Relaxed structures: In0.125Ga0.875Sb/In0.25Ga0.75Sb on GaSb(001)

Each layer is strained to the substrate's lattice, and an alloy is one quasirandom cell.

A superlattice of the two layers (Ga37In11Sb48), relaxed in r2SCAN:
96
Lattice="8.6394 0 0 0 8.6394 0 0 0 37.5731" pbc="T T T"
Ga 4.331 4.336 0.849
Ga 8.632 4.338 0.789
In 0.002 8.627 0.775
Ga 4.329 8.627 0.805
Sb 6.497 4.407 2.332
Sb 2.244 0.007 2.421
Sb 2.149 4.319 2.355
Sb 6.403 8.544 2.391
Ga 2.179 2.179 3.932
Ga 2.174 6.466 3.924
In 6.481 2.172 3.957
Ga 6.471 6.46 3.963
Sb 0.101 2.158 5.547
Sb 0.012 6.482 5.466
Sb 4.313 6.465 5.484
Sb 4.236 2.168 5.561
Ga 0.022 4.337 7.029
Ga 4.306 4.334 7.031
Ga 0.023 8.621 7.032
Ga 4.305 8.62 7.034
Sb 6.485 0 8.548
Sb 6.471 4.321 8.531
Sb 2.176 4.334 8.557
Sb 2.161 8.627 8.574
Ga 2.177 2.172 10.074
Ga 6.467 2.172 10.076
Ga 2.177 6.47 10.072
Ga 6.467 6.47 10.074
Sb 0.019 6.404 11.55
Sb 4.317 2.147 11.631
Sb 0.008 2.24 11.571
Sb 4.304 6.492 11.609
Ga 4.302 4.333 13.118
Ga 0.039 4.335 13.162
In 0.035 8.629 13.195
Ga 4.292 8.625 13.176
Sb 6.466 4.401 14.6
Sb 2.198 4.322 14.722
Sb 6.386 8.546 14.739
Sb 2.259 0.005 14.859
Ga 2.219 2.206 16.331
In 6.448 2.2 16.272
Ga 2.206 6.439 16.325
Ga 6.439 6.426 16.269
Sb 0.076 2.249 17.844
Sb 8.614 6.391 17.757
Sb 4.352 6.446 17.892
Sb 4.272 2.183 17.979
Ga 8.605 4.341 19.415
Ga 4.357 8.617 19.43
In 8.609 8.616 19.418
Ga 4.338 4.336 19.484
Sb 2.134 4.352 20.902
Sb 6.487 4.312 21.038
Sb 2.251 8.611 20.965
Sb 6.398 0.008 21.107
In 2.16 2.179 22.616
Ga 6.46 2.177 22.634
Ga 6.459 6.463 22.594
In 2.16 6.463 22.678
Sb 8.511 6.482 24.236
Sb 4.394 2.171 24.267
Sb 8.548 2.157 24.251
Sb 4.432 6.467 24.253
Ga 4.366 4.33 25.769
Ga 8.58 4.331 25.765
Ga 4.369 8.628 25.77
Ga 8.581 8.628 25.768
Sb 2.164 4.398 27.212
Sb 2.153 8.552 27.226
Sb 6.462 4.318 27.343
Sb 6.477 0.004 27.36
Ga 2.176 6.464 28.847
In 2.169 2.163 28.865
Ga 6.458 2.172 28.861
Ga 6.465 6.47 28.858
Sb 8.525 2.242 30.441
Sb 8.626 6.404 30.351
Sb 4.337 6.491 30.414
Sb 4.423 2.143 30.498
Ga 4.373 4.336 31.95
Ga 8.564 4.346 31.996
Ga 4.392 8.619 32.012
In 8.574 8.618 32.03
Sb 2.17 4.307 33.37
Sb 2.261 0.017 33.515
Sb 6.439 4.347 33.609
Sb 6.385 8.621 33.749
In 2.199 6.431 35.131
In 2.2 2.215 35.187
Ga 6.428 2.207 35.199
Ga 6.423 6.439 35.239
Sb 8.581 6.388 36.727
Sb 8.549 2.257 36.755
Sb 4.4 2.186 36.893
Sb 4.359 6.456 36.869
